Relaxed structures: P-3m1 Ta2C(01-11) on P63/mmc La(0001)

4 cells of Ta2C(01-11) on 6 of La(0001), with [2-1-10] along [1-100]; the film is strained by +4.7% and +0.1% in the plane and −1.2% along its normal. The learned potential PET-MAD placed the film on the substrate, for up to three pairs of terminations. DFT then relaxed up to 6 Å on each side of the interface, with the rest of the substrate held and the rest of the film rigid, and the same atoms of each slab alone.

The interface (20 C, 24 La and 40 Ta atoms), relaxed in r2SCAN+rVV10:
84
Lattice="0 6.4957 0 -11.2508 0 0 0 0 34.56" pbc="T T F"
La -11.247 2.159 6.907
La -7.496 2.159 6.907
La -3.746 2.159 6.907
La -9.372 5.407 6.907
La -5.621 5.407 6.907
La -1.871 5.407 6.907
La -9.364 3.236 9.675
La -5.613 3.236 9.675
La -1.863 3.236 9.675
La -11.239 6.484 9.675
La -7.489 6.484 9.675
La -3.738 6.484 9.675
La -7.347 1.903 12.647
La -3.754 1.917 12.701
La -9.069 5.155 12.672
La -5.41 5.133 12.77
La -1.766 5.152 12.833
La -11.072 1.948 12.908
La -9.353 1.261 15.646
La -3.682 4.305 15.682
La -5.906 0.647 15.8
La -0.052 4.74 15.788
La -1.797 1.468 15.906
La -7.274 3.883 15.871
Ta -10.419 0.24 18.391
C -6.251 0.338 18.435
C -0.645 1.859 18.419
Ta -4.759 1.972 18.359
Ta -10.387 3.454 18.398
C -6.277 3.575 18.423
C -0.624 5.092 18.426
Ta -4.789 5.187 18.398
Ta -2.124 3.5 18.649
Ta -2.138 0.216 18.693
Ta -7.753 1.938 18.652
Ta -7.764 5.221 18.679
Ta -6.087 0.313 20.634
Ta -0.469 1.881 20.643
Ta -6.089 3.555 20.64
Ta -0.461 5.128 20.637
C -1.979 0.268 20.797
C -7.602 1.926 20.785
C -1.979 3.518 20.785
C -7.602 5.175 20.789
Ta -9.15 0.304 20.982
Ta -3.523 1.92 20.979
Ta -9.142 3.541 20.985
Ta -3.523 5.151 20.986
Ta -1.728 0.276 22.944
Ta -7.353 1.899 22.944
Ta -1.728 3.523 22.944
Ta -7.353 5.147 22.944
C -8.877 0.295 23.131
C -3.252 1.919 23.131
C -8.877 3.543 23.131
C -3.252 5.167 23.131
Ta -4.774 0.317 23.322
Ta -10.4 1.941 23.322
Ta -4.774 3.565 23.322
Ta -10.4 5.189 23.322
Ta -8.649 0.298 25.289
Ta -3.023 1.922 25.289
Ta -8.649 3.546 25.289
Ta -3.023 5.17 25.289
C -4.543 0.305 25.474
C -10.168 1.929 25.474
C -4.543 3.553 25.474
C -10.168 5.177 25.474
Ta -0.434 0.312 25.592
Ta -6.059 1.936 25.592
Ta -0.434 3.56 25.592
Ta -6.059 5.184 25.592
Ta -4.432 0.309 27.563
Ta -10.057 1.933 27.563
Ta -4.432 3.557 27.563
Ta -10.057 5.181 27.563
Ta -7.345 0.312 27.826
Ta -1.72 1.936 27.826
Ta -7.345 3.56 27.826
Ta -1.72 5.184 27.826
C -0.287 0.31 27.868
C -5.913 1.934 27.868
C -0.287 3.558 27.868
C -5.913 5.182 27.868

The strained slab of P-3m1 Ta2C(01-11) alone (20 C and 40 Ta atoms), relaxed in r2SCAN+rVV10:
60
Lattice="0 6.4957 0 -11.2508 0 0 0 0 23.04" pbc="T T F"
C -6.504 0.603 6.734
C -0.879 2.227 6.734
C -6.504 3.851 6.734
C -0.879 5.475 6.734
Ta -10.661 0.602 6.806
Ta -5.036 2.226 6.806
Ta -10.661 3.85 6.806
Ta -5.036 5.474 6.806
Ta -2.348 0.604 7.073
Ta -7.974 2.228 7.073
Ta -2.348 3.852 7.073
Ta -7.974 5.476 7.073
Ta -6.287 0.603 9.022
Ta -0.661 2.227 9.022
Ta -6.287 3.851 9.022
Ta -0.661 5.475 9.022
C -2.188 0.605 9.184
C -7.813 2.229 9.184
C -2.188 3.853 9.184
C -7.813 5.476 9.184
Ta -9.344 0.609 9.382
Ta -3.719 2.233 9.382
Ta -9.344 3.857 9.382
Ta -3.719 5.481 9.382
Ta -1.924 0.592 11.333
Ta -7.549 2.216 11.333
Ta -1.924 3.84 11.333
Ta -7.549 5.463 11.333
C -9.074 0.612 11.52
C -3.448 2.236 11.52
C -9.074 3.86 11.52
C -3.448 5.483 11.52
Ta -4.97 0.633 11.71
Ta -10.596 2.257 11.71
Ta -4.97 3.881 11.71
Ta -10.596 5.505 11.71
Ta -8.845 0.615 13.678
Ta -3.219 2.239 13.678
Ta -8.845 3.863 13.678
Ta -3.219 5.486 13.678
C -4.739 0.621 13.863
C -10.364 2.245 13.863
C -4.739 3.869 13.863
C -10.364 5.493 13.863
Ta -0.63 0.628 13.981
Ta -6.256 2.252 13.981
Ta -0.63 3.876 13.981
Ta -6.256 5.5 13.981
Ta -4.628 0.625 15.951
Ta -10.253 2.249 15.951
Ta -4.628 3.873 15.951
Ta -10.253 5.497 15.951
Ta -7.541 0.628 16.215
Ta -1.916 2.252 16.215
Ta -7.541 3.876 16.215
Ta -1.916 5.5 16.215
C -0.483 0.627 16.257
C -6.109 2.251 16.257
C -0.483 3.874 16.257
C -6.109 5.498 16.257
